Relaxed structures from a DFT study of Si at the Σ13 (31-40)[0001] symmetric tilt grain boundary in hcp Ru

They can include metastable forms and reference structures, such as a clean host or a free molecule. Learned potentials proposed many of the starting structures, and made any amorphous part.

A periodic cell (Ru143Si), relaxed in r2SCAN with the first 24 atoms held:
144
Lattice="8.5247 0 0 4.2623 9.7498 0 0 0 23.9904" pbc="T T T"
Ru 3.197 2.252 0.565
Ru 7.459 2.252 0.565
Ru 5.328 8.077 0.669
Ru 9.591 8.077 0.669
Ru 7.459 9.561 0.87
Ru 11.722 9.561 0.87
Ru 5.328 5.434 0.982
Ru 9.591 5.434 0.982
Ru 3.197 6.902 1.822
Ru 7.459 6.902 1.822
Ru 5.328 2.799 1.96
Ru 9.591 2.799 1.96
Ru 5.328 7.674 22.031
Ru 9.591 7.674 22.031
Ru 3.197 2.027 22.169
Ru 7.459 2.027 22.169
Ru 1.066 0.559 23.008
Ru 5.328 0.559 23.008
Ru 3.197 4.686 23.12
Ru 7.459 4.686 23.12
Ru 5.328 3.202 23.321
Ru 9.591 3.202 23.321
Ru 3.197 7.127 23.426
Ru 7.459 7.127 23.426
Ru 3.196 4.309 2.228
Ru 7.46 4.31 2.228
Ru 1.066 0.182 2.487
Ru 5.329 0.182 2.487
Ru 3.197 1.623 3.042
Ru 7.461 1.624 3.042
Ru 5.328 7.269 3.241
Ru 9.591 7.268 3.243
Ru 7.461 8.779 3.585
Ru 11.722 8.78 3.585
Ru 5.329 4.666 3.756
Ru 9.592 4.665 3.762
Ru 3.197 6.13 4.328
Ru 7.461 6.129 4.328
Ru 1.067 2.025 4.54
Ru 5.329 2.026 4.538
Ru 3.195 3.531 4.872
Ru 7.463 3.531 4.871
Ru 5.329 9.165 5.086
Ru 9.592 9.167 5.087
Ru 3.193 0.896 5.636
Ru 7.464 0.896 5.636
Ru 5.329 6.526 5.831
Ru 9.591 6.52 5.836
Ru 7.461 8.033 6.184
Ru 11.723 8.033 6.184
Ru 5.329 3.915 6.377
Ru 9.591 3.905 6.407
Ru 3.197 5.388 6.933
Ru 7.461 5.388 6.933
Ru 5.329 1.282 7.145
Ru 1.067 1.278 7.167
Ru 3.195 2.787 7.482
Ru 7.464 2.787 7.482
Ru 5.329 8.43 7.683
Ru 9.592 8.431 7.683
Ru 3.2 0.139 8.249
Ru 7.458 0.14 8.249
Ru 5.329 5.769 8.434
Ru 9.592 5.756 8.448
Ru 3.196 7.283 8.768
Ru 7.463 7.282 8.767
Ru 5.33 3.201 8.955
Ru 9.592 3.197 9.023
Ru 3.189 4.63 9.554
Ru 7.47 4.63 9.554
Ru 1.068 0.437 9.78
Ru 5.329 0.491 9.781
Ru 3.223 2.008 10.058
Ru 7.436 2.007 10.057
Ru 9.592 7.645 10.175
Ru 5.33 7.651 10.177
Ru 7.5 9.123 11.055
Ru 11.682 9.122 11.055
Ru 5.331 5.036 11.179
Ru 9.592 4.877 11.313
Ru 3.177 6.499 11.339
Ru 7.482 6.499 11.339
Si 1.067 2.332 11.352
Ru 5.33 2.603 11.403
Ru 5.33 7.484 12.549
Ru 9.593 7.532 12.547
Ru 3.227 1.713 12.631
Ru 7.433 1.715 12.631
Ru 1.067 0.176 12.867
Ru 5.33 0.228 12.872
Ru 3.241 4.391 13.02
Ru 7.419 4.392 13.019
Ru 9.593 2.97 13.64
Ru 5.329 2.893 13.803
Ru 3.195 7.002 13.956
Ru 7.465 7.001 13.956
Ru 5.329 5.483 14.237
Ru 9.591 5.486 14.195
Ru 7.456 9.597 14.472
Ru 11.727 9.598 14.472
Ru 5.33 8.154 15.024
Ru 9.592 8.156 15.038
Ru 3.185 2.502 15.186
Ru 7.473 2.502 15.186
Ru 1.067 1.004 15.512
Ru 5.329 1.004 15.556
Ru 3.192 5.097 15.733
Ru 7.466 5.097 15.734
Ru 5.329 3.618 16.304
Ru 9.592 3.614 16.269
Ru 7.46 7.732 16.52
Ru 11.722 7.732 16.52
Ru 5.328 6.221 16.852
Ru 9.591 6.226 16.855
Ru 3.189 0.597 17.049
Ru 7.468 0.597 17.05
Ru 5.329 8.857 17.603
Ru 9.591 8.855 17.609
Ru 3.195 3.216 17.795
Ru 7.464 3.216 17.795
Ru 1.067 1.714 18.154
Ru 5.329 1.71 18.16
Ru 3.199 5.827 18.364
Ru 7.46 5.827 18.364
Ru 5.33 4.339 18.905
Ru 9.591 4.336 18.892
Ru 7.46 8.453 19.123
Ru 11.723 8.453 19.123
Ru 5.329 6.955 19.455
Ru 9.591 6.951 19.453
Ru 3.196 1.299 19.657
Ru 7.461 1.299 19.657
Ru 5.329 9.574 20.244
Ru 9.591 9.575 20.246
Ru 3.197 3.93 20.403
Ru 7.462 3.93 20.403
Ru 1.066 2.429 20.745
Ru 5.329 2.429 20.748
Ru 3.196 6.526 20.942
Ru 7.461 6.526 20.942
Ru 5.329 5.073 21.504
Ru 9.591 5.073 21.504
Ru 7.46 9.193 21.772
Ru 11.722 9.193 21.773

A periodic cell (Ru143Si), relaxed in r2SCAN with the first 24 atoms held:
144
Lattice="8.5247 0 0 4.2623 9.7498 0 0 0 23.9904" pbc="T T T"
Ru 3.197 2.252 0.565
Ru 7.459 2.252 0.565
Ru 5.328 8.077 0.669
Ru 9.591 8.077 0.669
Ru 7.459 9.561 0.87
Ru 11.722 9.561 0.87
Ru 5.328 5.434 0.982
Ru 9.591 5.434 0.982
Ru 3.197 6.902 1.822
Ru 7.459 6.902 1.822
Ru 5.328 2.799 1.96
Ru 9.591 2.799 1.96
Ru 5.328 7.674 22.031
Ru 9.591 7.674 22.031
Ru 3.197 2.027 22.169
Ru 7.459 2.027 22.169
Ru 1.066 0.559 23.008
Ru 5.328 0.559 23.008
Ru 3.197 4.686 23.12
Ru 7.459 4.686 23.12
Ru 5.328 3.202 23.321
Ru 9.591 3.202 23.321
Ru 3.197 7.127 23.426
Ru 7.459 7.127 23.426
Ru 3.197 4.313 2.218
Ru 7.459 4.313 2.218
Ru 1.066 0.19 2.485
Ru 5.328 0.19 2.488
Ru 3.197 1.638 3.046
Ru 7.46 1.638 3.047
Ru 5.329 7.285 3.24
Ru 9.591 7.285 3.24
Ru 7.46 8.791 3.583
Ru 11.722 8.791 3.582
Ru 5.329 4.681 3.748
Ru 9.591 4.683 3.746
Ru 3.196 6.151 4.328
Ru 7.461 6.151 4.328
Ru 5.329 2.049 4.536
Ru 1.066 2.052 4.541
Ru 3.196 3.554 4.869
Ru 7.462 3.554 4.869
Ru 5.329 9.189 5.082
Ru 9.592 9.182 5.09
Ru 3.198 0.915 5.627
Ru 7.46 0.916 5.627
Ru 5.329 6.554 5.828
Ru 9.591 6.558 5.833
Ru 7.462 8.06 6.185
Ru 11.722 8.061 6.185
Ru 5.329 3.95 6.382
Ru 9.592 3.963 6.397
Ru 3.194 5.429 6.925
Ru 7.463 5.429 6.925
Ru 1.066 1.296 7.14
Ru 5.329 1.297 7.143
Ru 3.199 2.807 7.463
Ru 7.46 2.808 7.464
Ru 5.33 8.462 7.684
Ru 9.592 8.473 7.694
Ru 3.191 0.176 8.268
Ru 7.467 0.176 8.269
Ru 5.329 5.804 8.418
Ru 9.592 5.782 8.439
Ru 3.204 7.317 8.801
Ru 7.455 7.317 8.801
Ru 5.329 3.202 8.957
Ru 9.591 3.206 8.957
Ru 3.214 4.657 9.503
Ru 7.446 4.657 9.504
Ru 5.33 0.535 9.787
Ru 1.068 0.565 9.809
Ru 3.201 2.06 10.042
Ru 7.459 2.06 10.042
Si 9.592 7.801 10.095
Ru 5.329 7.717 10.176
Ru 9.592 5.078 11.079
Ru 7.459 9.172 11.06
Ru 11.724 9.173 11.053
Ru 5.33 5.053 11.155
Ru 3.248 6.521 11.297
Ru 7.412 6.521 11.297
Ru 5.33 2.616 11.437
Ru 9.594 2.654 11.437
Ru 9.592 7.499 12.433
Ru 5.33 7.508 12.557
Ru 3.196 1.69 12.665
Ru 7.464 1.69 12.665
Ru 1.067 0.213 12.846
Ru 5.331 0.203 12.866
Ru 3.2 4.319 12.985
Ru 7.457 4.319 12.984
Ru 5.329 2.855 13.818
Ru 9.592 2.855 13.821
Ru 3.196 6.966 13.92
Ru 7.463 6.965 13.919
Ru 5.329 5.452 14.201
Ru 9.591 5.462 14.166
Ru 7.458 9.562 14.454
Ru 11.726 9.562 14.455
Ru 5.329 8.109 15.026
Ru 9.592 8.106 14.986
Ru 3.196 2.464 15.23
Ru 7.462 2.465 15.229
Ru 1.067 0.956 15.566
Ru 5.329 0.951 15.557
Ru 3.191 5.077 15.718
Ru 7.466 5.077 15.719
Ru 5.329 3.604 16.309
Ru 9.591 3.603 16.309
Ru 7.464 7.7 16.509
Ru 11.72 7.7 16.51
Ru 5.329 6.2 16.845
Ru 9.591 6.202 16.842
Ru 3.199 0.56 17.062
Ru 7.457 0.56 17.062
Ru 5.329 8.828 17.608
Ru 9.591 8.825 17.597
Ru 3.199 3.196 17.808
Ru 7.46 3.195 17.808
Ru 1.067 1.688 18.164
Ru 5.328 1.686 18.165
Ru 3.197 5.805 18.358
Ru 7.461 5.805 18.359
Ru 5.329 4.32 18.91
Ru 9.592 4.321 18.908
Ru 7.462 8.432 19.118
Ru 11.721 8.432 19.118
Ru 9.591 6.931 19.449
Ru 5.328 6.932 19.452
Ru 3.197 1.282 19.662
Ru 7.46 1.282 19.662
Ru 5.329 9.56 20.241
Ru 9.591 9.562 20.24
Ru 3.198 3.922 20.411
Ru 7.46 3.922 20.411
Ru 1.066 2.416 20.751
Ru 5.329 2.416 20.75
Ru 3.197 6.517 20.944
Ru 7.46 6.517 20.944
Ru 5.328 5.069 21.506
Ru 9.591 5.069 21.506
Ru 7.46 9.188 21.771
Ru 11.722 9.188 21.771

A periodic cell (Ru143Si), relaxed in r2SCAN with the first 24 atoms held:
144
Lattice="8.5247 0 0 4.2623 9.7498 0 0 0 23.9904" pbc="T T T"
Ru 3.197 2.252 0.565
Ru 7.459 2.252 0.565
Ru 5.328 8.077 0.669
Ru 9.591 8.077 0.669
Ru 7.459 9.561 0.87
Ru 11.722 9.561 0.87
Ru 5.328 5.434 0.982
Ru 9.591 5.434 0.982
Ru 3.197 6.902 1.822
Ru 7.459 6.902 1.822
Ru 5.328 2.799 1.96
Ru 9.591 2.799 1.96
Ru 5.328 7.674 22.031
Ru 9.591 7.674 22.031
Ru 3.197 2.027 22.169
Ru 7.459 2.027 22.169
Ru 1.066 0.559 23.008
Ru 5.328 0.559 23.008
Ru 3.197 4.686 23.12
Ru 7.459 4.686 23.12
Ru 5.328 3.202 23.321
Ru 9.591 3.202 23.321
Ru 3.197 7.127 23.426
Ru 7.459 7.127 23.426
Ru 3.198 4.312 2.215
Ru 7.458 4.312 2.216
Ru 1.066 0.188 2.483
Ru 5.328 0.188 2.484
Ru 3.198 1.632 3.039
Ru 7.46 1.632 3.039
Ru 5.328 7.277 3.238
Ru 9.591 7.279 3.24
Ru 7.46 8.788 3.577
Ru 11.722 8.788 3.577
Ru 5.328 4.677 3.746
Ru 9.591 4.678 3.739
Ru 3.198 6.144 4.328
Ru 7.459 6.144 4.328
Ru 1.066 2.042 4.529
Ru 5.328 2.043 4.531
Ru 3.197 3.546 4.861
Ru 7.46 3.546 4.861
Ru 5.329 9.18 5.073
Ru 9.591 9.18 5.075
Ru 3.197 0.911 5.621
Ru 7.46 0.911 5.621
Ru 5.328 6.547 5.828
Ru 9.591 6.547 5.827
Ru 7.456 8.051 6.18
Ru 11.727 8.052 6.18
Ru 5.329 3.938 6.374
Ru 9.591 3.944 6.372
Ru 3.201 5.416 6.926
Ru 7.456 5.417 6.926
Ru 1.067 1.309 7.131
Ru 5.329 1.303 7.135
Ru 3.199 2.806 7.454
Ru 7.458 2.805 7.454
Ru 5.329 8.46 7.689
Ru 9.592 8.451 7.672
Ru 3.197 0.169 8.252
Ru 7.461 0.17 8.251
Ru 5.329 5.799 8.438
Ru 9.592 5.811 8.421
Ru 3.205 7.318 8.76
Ru 7.454 7.318 8.759
Ru 9.591 3.195 8.908
Ru 5.329 3.206 8.954
Ru 3.195 4.645 9.582
Ru 7.462 4.646 9.579
Ru 5.33 0.545 9.774
Ru 1.067 0.557 9.801
Ru 3.201 2.039 10.024
Ru 7.457 2.041 10.025
Ru 5.33 7.698 10.175
Ru 9.592 7.731 10.163
Ru 7.46 9.202 11.027
Ru 11.724 9.203 11.026
Si 9.592 5.179 11.061
Ru 5.33 5.113 11.195
Ru 3.175 6.559 11.349
Ru 7.484 6.558 11.348
Ru 5.329 2.626 11.415
Ru 9.593 2.787 11.399
Ru 5.33 7.522 12.563
Ru 9.592 7.543 12.56
Ru 3.188 1.71 12.656
Ru 7.471 1.711 12.655
Ru 1.066 0.249 12.812
Ru 5.33 0.242 12.851
Ru 3.182 4.324 12.93
Ru 7.476 4.325 12.93
Ru 5.329 2.885 13.807
Ru 9.592 2.886 13.816
Ru 3.197 6.968 13.962
Ru 7.463 6.968 13.962
Ru 5.329 5.462 14.205
Ru 9.592 5.473 14.259
Ru 7.459 9.578 14.456
Ru 11.725 9.578 14.456
Ru 5.33 8.133 15.031
Ru 9.592 8.131 15.043
Ru 3.199 2.478 15.231
Ru 7.46 2.479 15.23
Ru 1.066 0.978 15.557
Ru 5.329 0.977 15.56
Ru 3.205 5.08 15.745
Ru 7.452 5.08 15.746
Ru 5.329 3.609 16.317
Ru 9.592 3.611 16.315
Ru 7.457 7.718 16.528
Ru 11.726 7.717 16.528
Ru 9.591 6.211 16.85
Ru 5.329 6.213 16.854
Ru 3.198 0.573 17.063
Ru 7.459 0.574 17.064
Ru 5.329 8.84 17.619
Ru 9.591 8.84 17.62
Ru 3.197 3.202 17.814
Ru 7.461 3.201 17.814
Ru 1.066 1.695 18.168
Ru 5.328 1.697 18.169
Ru 3.198 5.812 18.363
Ru 7.46 5.812 18.363
Ru 5.329 4.326 18.915
Ru 9.592 4.326 18.914
Ru 7.46 8.44 19.13
Ru 11.723 8.44 19.13
Ru 5.329 6.937 19.458
Ru 9.591 6.938 19.459
Ru 3.197 1.287 19.666
Ru 7.46 1.287 19.666
Ru 5.329 9.566 20.248
Ru 9.591 9.566 20.247
Ru 3.198 3.925 20.415
Ru 7.461 3.926 20.415
Ru 1.066 2.42 20.752
Ru 5.329 2.421 20.752
Ru 3.198 6.519 20.948
Ru 7.46 6.519 20.948
Ru 5.329 5.071 21.508
Ru 9.591 5.072 21.51
Ru 7.46 9.19 21.775
Ru 11.722 9.19 21.774

A periodic cell (Ru143Si), relaxed in r2SCAN with the first 24 atoms held:
144
Lattice="8.5247 0 0 4.2623 9.7498 0 0 0 23.9904" pbc="T T T"
Ru 3.197 2.252 0.565
Ru 7.459 2.252 0.565
Ru 5.328 8.077 0.669
Ru 9.591 8.077 0.669
Ru 7.459 9.561 0.87
Ru 11.722 9.561 0.87
Ru 5.328 5.434 0.982
Ru 9.591 5.434 0.982
Ru 3.197 6.902 1.822
Ru 7.459 6.902 1.822
Ru 5.328 2.799 1.96
Ru 9.591 2.799 1.96
Ru 5.328 7.674 22.031
Ru 9.591 7.674 22.031
Ru 3.197 2.027 22.169
Ru 7.459 2.027 22.169
Ru 1.066 0.559 23.008
Ru 5.328 0.559 23.008
Ru 3.197 4.686 23.12
Ru 7.459 4.686 23.12
Ru 5.328 3.202 23.321
Ru 9.591 3.202 23.321
Ru 3.197 7.127 23.426
Ru 7.459 7.127 23.426
Ru 3.197 4.313 2.222
Ru 7.459 4.312 2.22
Ru 1.064 0.19 2.485
Ru 5.33 0.19 2.485
Ru 3.197 1.639 3.045
Ru 7.46 1.637 3.045
Ru 5.329 7.286 3.239
Ru 9.591 7.286 3.238
Ru 7.46 8.794 3.577
Ru 11.722 8.791 3.586
Ru 5.329 4.681 3.748
Ru 9.592 4.682 3.748
Ru 3.198 6.152 4.325
Ru 7.46 6.151 4.325
Ru 1.067 2.051 4.538
Ru 5.328 2.051 4.538
Ru 3.197 3.552 4.866
Ru 7.46 3.551 4.866
Ru 5.329 9.189 5.081
Ru 9.592 9.189 5.081
Ru 3.197 0.925 5.63
Ru 7.46 0.922 5.63
Ru 5.328 6.556 5.823
Ru 9.592 6.556 5.823
Ru 7.46 8.062 6.176
Ru 11.723 8.059 6.197
Ru 5.329 3.946 6.379
Ru 9.592 3.946 6.379
Ru 3.198 5.439 6.935
Ru 7.46 5.426 6.923
Ru 1.065 1.313 7.144
Ru 5.331 1.313 7.144
Ru 3.198 2.83 7.491
Ru 7.461 2.822 7.474
Ru 5.325 8.467 7.674
Ru 9.595 8.468 7.674
Ru 3.198 0.185 8.258
Ru 7.46 0.172 8.268
Ru 5.339 5.82 8.428
Ru 9.582 5.82 8.428
Ru 7.46 7.335 8.74
Ru 11.723 7.325 8.804
Ru 5.333 3.229 8.965
Ru 9.588 3.229 8.965
Ru 3.199 4.693 9.499
Ru 7.461 4.66 9.526
Ru 1.064 0.543 9.795
Ru 5.332 0.543 9.795
Ru 7.46 2.046 10.049
Ru 3.198 2.051 10.04
Ru 5.385 7.71 10.167
Ru 9.536 7.711 10.166
Ru 7.46 9.204 11.039
Ru 5.305 5.086 11.126
Ru 9.618 5.086 11.126
Ru 11.723 9.163 11.122
Si 3.199 6.496 11.338
Ru 7.461 6.542 11.329
Ru 5.313 2.627 11.432
Ru 9.608 2.627 11.432
Ru 5.333 7.481 12.544
Ru 9.589 7.48 12.543
Ru 3.199 1.671 12.669
Ru 7.46 1.691 12.659
Ru 1.065 0.205 12.855
Ru 5.331 0.205 12.855
Ru 3.199 4.303 12.997
Ru 7.46 4.32 12.971
Ru 5.337 2.842 13.819
Ru 9.584 2.842 13.819
Ru 3.199 6.947 13.897
Ru 7.461 6.975 13.942
Ru 5.335 5.439 14.198
Ru 9.585 5.439 14.198
Ru 7.46 9.562 14.473
Ru 11.723 9.571 14.456
Ru 5.321 8.111 15.021
Ru 9.6 8.111 15.021
Ru 3.198 2.462 15.225
Ru 7.46 2.461 15.231
Ru 1.065 0.952 15.568
Ru 5.33 0.952 15.568
Ru 3.198 5.074 15.716
Ru 7.46 5.076 15.727
Ru 5.33 3.601 16.311
Ru 9.59 3.6 16.311
Ru 7.46 7.697 16.518
Ru 11.723 7.697 16.5
Ru 5.326 6.196 16.847
Ru 9.594 6.196 16.847
Ru 3.197 0.559 17.067
Ru 7.46 0.559 17.069
Ru 5.329 8.824 17.61
Ru 9.591 8.824 17.61
Ru 3.198 3.191 17.809
Ru 7.46 3.192 17.809
Ru 1.066 1.686 18.167
Ru 5.329 1.686 18.167
Ru 3.198 5.804 18.361
Ru 7.46 5.802 18.361
Ru 5.329 4.318 18.911
Ru 9.592 4.318 18.911
Ru 7.461 8.43 19.126
Ru 11.722 8.429 19.12
Ru 5.329 6.929 19.453
Ru 9.591 6.929 19.453
Ru 3.197 1.282 19.664
Ru 7.46 1.28 19.664
Ru 5.329 9.559 20.242
Ru 9.592 9.559 20.242
Ru 3.198 3.921 20.411
Ru 7.46 3.921 20.412
Ru 1.066 2.416 20.752
Ru 5.329 2.416 20.751
Ru 3.197 6.516 20.945
Ru 7.46 6.516 20.946
Ru 5.328 5.068 21.506
Ru 9.591 5.068 21.506
Ru 7.46 9.189 21.772
Ru 11.722 9.188 21.774

A periodic cell (Ru143Si), relaxed in r2SCAN with the first 24 atoms held:
144
Lattice="8.5247 0 0 4.2623 9.7498 0 0 0 23.9904" pbc="T T T"
Ru 3.197 2.252 0.565
Ru 7.459 2.252 0.565
Ru 5.328 8.077 0.669
Ru 9.591 8.077 0.669
Ru 7.459 9.561 0.87
Ru 11.722 9.561 0.87
Ru 5.328 5.434 0.982
Ru 9.591 5.434 0.982
Ru 3.197 6.902 1.822
Ru 7.459 6.902 1.822
Ru 5.328 2.799 1.96
Ru 9.591 2.799 1.96
Ru 5.328 7.674 22.031
Ru 9.591 7.674 22.031
Ru 3.197 2.027 22.169
Ru 7.459 2.027 22.169
Ru 1.066 0.559 23.008
Ru 5.328 0.559 23.008
Ru 3.197 4.686 23.12
Ru 7.459 4.686 23.12
Ru 5.328 3.202 23.321
Ru 9.591 3.202 23.321
Ru 3.197 7.127 23.426
Ru 7.459 7.127 23.426
Ru 3.197 4.314 2.21
Ru 7.459 4.313 2.214
Ru 1.066 0.191 2.48
Ru 5.329 0.191 2.481
Ru 3.198 1.631 3.039
Ru 7.46 1.636 3.04
Ru 5.328 7.286 3.235
Ru 9.591 7.287 3.235
Ru 7.46 8.794 3.576
Ru 11.722 8.796 3.577
Ru 5.33 4.683 3.743
Ru 9.589 4.683 3.743
Ru 3.197 6.15 4.331
Ru 7.46 6.153 4.322
Ru 1.063 2.05 4.531
Ru 5.331 2.051 4.531
Ru 3.197 3.553 4.859
Ru 7.46 3.55 4.866
Ru 5.331 9.193 5.08
Ru 9.59 9.193 5.08
Ru 3.198 0.932 5.635
Ru 7.459 0.922 5.625
Ru 5.327 6.558 5.817
Ru 9.592 6.559 5.817
Ru 7.461 8.062 6.177
Ru 11.723 8.06 6.177
Ru 5.335 3.946 6.368
Ru 9.585 3.946 6.367
Ru 3.198 5.424 6.888
Ru 7.46 5.431 6.91
Ru 1.065 1.313 7.137
Ru 5.33 1.312 7.138
Ru 3.198 2.817 7.443
Ru 7.46 2.824 7.471
Ru 5.328 8.467 7.676
Ru 9.592 8.467 7.677
Ru 3.198 0.184 8.257
Ru 7.46 0.167 8.256
Ru 5.343 5.808 8.421
Ru 9.577 5.808 8.421
Ru 7.46 7.33 8.761
Ru 11.723 7.329 8.767
Ru 5.323 3.252 8.966
Ru 9.597 3.251 8.967
Si 3.197 4.667 9.474
Ru 7.461 4.668 9.511
Ru 1.061 0.537 9.782
Ru 5.335 0.538 9.782
Ru 3.198 2.066 10.027
Ru 7.46 2.067 10.043
Ru 5.346 7.7 10.17
Ru 9.576 7.7 10.17
Ru 11.722 9.131 11.043
Ru 7.461 9.194 10.988
Ru 5.385 5.031 11.159
Ru 9.537 5.03 11.158
Ru 3.197 6.413 11.257
Ru 7.46 6.534 11.338
Ru 5.309 2.591 11.429
Ru 9.614 2.59 11.429
Ru 5.295 7.487 12.55
Ru 9.625 7.487 12.55
Ru 3.198 1.664 12.671
Ru 7.46 1.674 12.651
Ru 1.07 0.186 12.862
Ru 5.326 0.186 12.862
Ru 3.197 4.298 13.025
Ru 7.459 4.328 13.027
Ru 5.334 2.839 13.817
Ru 9.586 2.839 13.817
Ru 3.198 6.942 13.941
Ru 7.461 6.967 13.944
Ru 5.333 5.439 14.217
Ru 9.587 5.439 14.217
Ru 7.46 9.558 14.482
Ru 11.722 9.559 14.467
Ru 5.329 8.108 15.031
Ru 9.591 8.107 15.03
Ru 3.198 2.453 15.235
Ru 7.46 2.46 15.226
Ru 1.063 0.953 15.572
Ru 5.331 0.953 15.573
Ru 3.197 5.06 15.735
Ru 7.46 5.071 15.74
Ru 5.329 3.593 16.316
Ru 9.59 3.593 16.317
Ru 7.46 7.692 16.526
Ru 11.722 7.693 16.516
Ru 5.326 6.193 16.857
Ru 9.592 6.193 16.857
Ru 3.197 0.553 17.075
Ru 7.459 0.553 17.073
Ru 5.327 8.819 17.614
Ru 9.593 8.819 17.614
Ru 3.198 3.188 17.815
Ru 7.46 3.189 17.812
Ru 1.065 1.681 18.172
Ru 5.329 1.681 18.173
Ru 3.198 5.801 18.369
Ru 7.46 5.8 18.368
Ru 5.329 4.317 18.914
Ru 9.592 4.317 18.914
Ru 7.46 8.431 19.128
Ru 11.722 8.429 19.128
Ru 5.329 6.928 19.459
Ru 9.591 6.927 19.459
Ru 3.197 1.279 19.669
Ru 7.46 1.279 19.668
Ru 5.329 9.56 20.247
Ru 9.591 9.56 20.247
Ru 3.198 3.92 20.413
Ru 7.46 3.92 20.414
Ru 1.066 2.414 20.754
Ru 5.329 2.414 20.754
Ru 3.197 6.513 20.951
Ru 7.459 6.513 20.951
Ru 5.328 5.067 21.509
Ru 9.591 5.067 21.509
Ru 7.46 9.189 21.775
Ru 11.722 9.188 21.775

A periodic cell (Ru143Si), relaxed in r2SCAN with the first 24 atoms held:
144
Lattice="8.5247 0 0 4.2623 9.7498 0 0 0 23.9904" pbc="T T T"
Ru 3.197 2.252 0.565
Ru 7.459 2.252 0.565
Ru 5.328 8.077 0.669
Ru 9.591 8.077 0.669
Ru 7.459 9.561 0.87
Ru 11.722 9.561 0.87
Ru 5.328 5.434 0.982
Ru 9.591 5.434 0.982
Ru 3.197 6.902 1.822
Ru 7.459 6.902 1.822
Ru 5.328 2.799 1.96
Ru 9.591 2.799 1.96
Ru 5.328 7.674 22.031
Ru 9.591 7.674 22.031
Ru 3.197 2.027 22.169
Ru 7.459 2.027 22.169
Ru 1.066 0.559 23.008
Ru 5.328 0.559 23.008
Ru 3.197 4.686 23.12
Ru 7.459 4.686 23.12
Ru 5.328 3.202 23.321
Ru 9.591 3.202 23.321
Ru 3.197 7.127 23.426
Ru 7.459 7.127 23.426
Ru 3.196 4.311 2.221
Ru 7.46 4.311 2.22
Ru 1.066 0.186 2.481
Ru 5.329 0.184 2.485
Ru 3.197 1.629 3.043
Ru 7.461 1.629 3.042
Ru 5.329 7.279 3.244
Ru 9.591 7.274 3.237
Ru 7.459 8.787 3.582
Ru 11.724 8.786 3.582
Ru 5.329 4.675 3.747
Ru 9.591 4.668 3.759
Ru 3.198 6.137 4.324
Ru 7.46 6.137 4.324
Ru 1.066 2.038 4.539
Ru 5.329 2.035 4.535
Ru 3.199 3.54 4.863
Ru 7.46 3.541 4.862
Ru 5.329 9.19 5.095
Ru 9.591 9.18 5.08
Ru 3.196 0.905 5.621
Ru 7.462 0.905 5.622
Ru 5.328 6.527 5.828
Ru 9.591 6.527 5.831
Ru 7.461 8.038 6.177
Ru 11.722 8.039 6.176
Ru 5.329 3.933 6.374
Ru 9.592 3.942 6.375
Ru 3.206 5.401 6.935
Ru 7.451 5.401 6.935
Ru 5.329 1.277 7.13
Ru 1.068 1.263 7.15
Ru 3.206 2.795 7.487
Ru 7.451 2.794 7.485
Ru 5.33 8.433 7.682
Ru 9.592 8.426 7.683
Ru 3.211 0.142 8.244
Ru 7.447 0.143 8.242
Ru 5.33 5.794 8.442
Ru 9.591 5.765 8.429
Ru 3.192 7.295 8.761
Ru 7.467 7.295 8.76
Ru 5.329 3.193 8.944
Si 9.591 3.266 8.881
Ru 3.208 4.643 9.54
Ru 7.451 4.642 9.542
Ru 1.067 0.518 9.751
Ru 5.331 0.521 9.783
Ru 3.227 2.017 9.997
Ru 7.436 2.017 9.995
Ru 5.33 7.714 10.172
Ru 9.593 7.692 10.175
Ru 7.458 9.181 11.05
Ru 11.726 9.181 11.051
Ru 5.328 5.101 11.218
Ru 9.592 5.136 11.226
Ru 9.593 2.686 11.313
Ru 3.207 6.554 11.335
Ru 7.45 6.553 11.335
Ru 5.332 2.635 11.41
Ru 3.184 1.722 12.634
Ru 7.476 1.722 12.634
Ru 5.329 7.541 12.56
Ru 9.59 7.532 12.564
Ru 5.33 0.246 12.846
Ru 1.068 0.257 12.829
Ru 3.205 4.366 12.992
Ru 7.452 4.365 12.989
Ru 5.329 2.876 13.8
Ru 9.592 2.879 13.771
Ru 3.2 6.982 13.957
Ru 7.459 6.982 13.957
Ru 5.329 5.471 14.212
Ru 9.591 5.473 14.211
Ru 7.457 9.593 14.447
Ru 11.726 9.593 14.447
Ru 5.329 8.138 15.038
Ru 9.592 8.143 15.035
Ru 3.196 2.484 15.214
Ru 7.462 2.484 15.213
Ru 1.067 0.987 15.552
Ru 5.328 0.984 15.556
Ru 3.196 5.088 15.733
Ru 7.461 5.088 15.733
Ru 5.329 3.616 16.306
Ru 9.591 3.611 16.292
Ru 7.461 7.719 16.522
Ru 11.722 7.719 16.522
Ru 5.328 6.219 16.854
Ru 9.591 6.215 16.853
Ru 3.196 0.579 17.058
Ru 7.46 0.579 17.058
Ru 5.329 8.843 17.611
Ru 9.591 8.843 17.614
Ru 3.196 3.207 17.8
Ru 7.462 3.207 17.8
Ru 1.066 1.702 18.16
Ru 5.328 1.702 18.163
Ru 3.198 5.817 18.364
Ru 7.46 5.817 18.363
Ru 5.329 4.328 18.909
Ru 9.592 4.33 18.908
Ru 7.46 8.444 19.127
Ru 11.723 8.444 19.127
Ru 5.329 6.943 19.456
Ru 9.591 6.943 19.456
Ru 3.197 1.292 19.66
Ru 7.46 1.292 19.66
Ru 5.329 9.569 20.246
Ru 9.591 9.569 20.246
Ru 3.198 3.926 20.411
Ru 7.46 3.926 20.411
Ru 1.066 2.423 20.748
Ru 5.328 2.423 20.75
Ru 3.197 6.521 20.945
Ru 7.46 6.521 20.945
Ru 5.329 5.072 21.505
Ru 9.591 5.071 21.505
Ru 7.46 9.191 21.774
Ru 11.722 9.191 21.773
